Relaxed surfaces of SrFe2P2 (I4/mmm)

Miller indices refer to the conventional cell with roughly a = 3.8 Å, c = 11.3 Å. A slab's termination, or an adsorbate's site, needn't be the most stable one. Unless it was free, the lattice is the bulk crystal's, which may come from another functional.

A (001) slab (8 Fe, 8 P and 4 Sr atoms), relaxed in RPBE:
20
Lattice="5.4252 0 0 0 5.4246 0 0 0 26.9869" pbc="T T F"
Sr 0 0 8.034
P 2.713 0 9.438
P 0 2.712 9.438
Fe 1.366 1.366 10.594
Fe 4.06 1.366 10.594
Fe 1.366 4.059 10.594
Fe 4.06 4.059 10.594
P 0 0 11.682
P 2.713 2.712 11.694
Sr 2.713 0 13.493
Sr 0 2.712 13.493
P 0 0 15.293
P 2.713 2.712 15.305
Fe 1.347 1.347 16.393
Fe 4.078 1.347 16.393
Fe 1.347 4.078 16.393
Fe 4.078 4.078 16.393
P 2.713 0 17.549
P 0 2.712 17.549
Sr 2.713 2.712 18.953

A (001) slab with H added as an adsorbate (8 Fe, 1 H, 8 P and 4 Sr atoms), relaxed in RPBE with the first 13 atoms held:
21
Lattice="0 5.4246 0 -5.4252 0 0 0 0 26.9869" pbc="T T F"
Sr 0 0 6.784
P -2.713 0 8.188
P 0 2.712 8.188
Fe -4.06 1.366 9.344
Fe -1.366 1.366 9.344
Fe -4.06 4.059 9.344
Fe -1.366 4.059 9.344
P 0 0 10.432
P -2.713 2.712 10.444
Sr -2.713 0 12.243
Sr 0 2.712 12.243
P 0 0 14.043
P -2.713 2.712 14.055
Fe -4.065 1.34 15.148
Fe -1.361 1.34 15.148
Fe -4.065 4.085 15.148
Fe -1.361 4.085 15.148
P 0 2.712 16.19
P -2.713 0 16.339
Sr -2.713 2.712 17.693
H 0 2.712 17.762

A (001) slab with N added as an adsorbate (8 Fe, 1 N, 8 P and 4 Sr atoms), relaxed in RPBE with the first 13 atoms held:
21
Lattice="0 5.4246 0 -5.4252 0 0 0 0 26.9869" pbc="T T F"
Sr 0 0 6.784
P -2.713 0 8.188
P 0 2.712 8.188
Fe -4.06 1.366 9.344
Fe -1.366 1.366 9.344
Fe -4.06 4.059 9.344
Fe -1.366 4.059 9.344
P 0 0 10.432
P -2.713 2.712 10.444
Sr -2.713 0 12.243
Sr 0 2.712 12.243
P 0 0 14.043
P -2.713 2.712 14.055
Fe -4.073 1.352 15.124
Fe -1.353 1.352 15.124
Fe -4.073 4.072 15.124
Fe -1.353 4.072 15.124
P -2.713 0 16.243
P 0 2.712 16.311
Sr -2.713 2.712 17.9
N 0 2.712 17.923
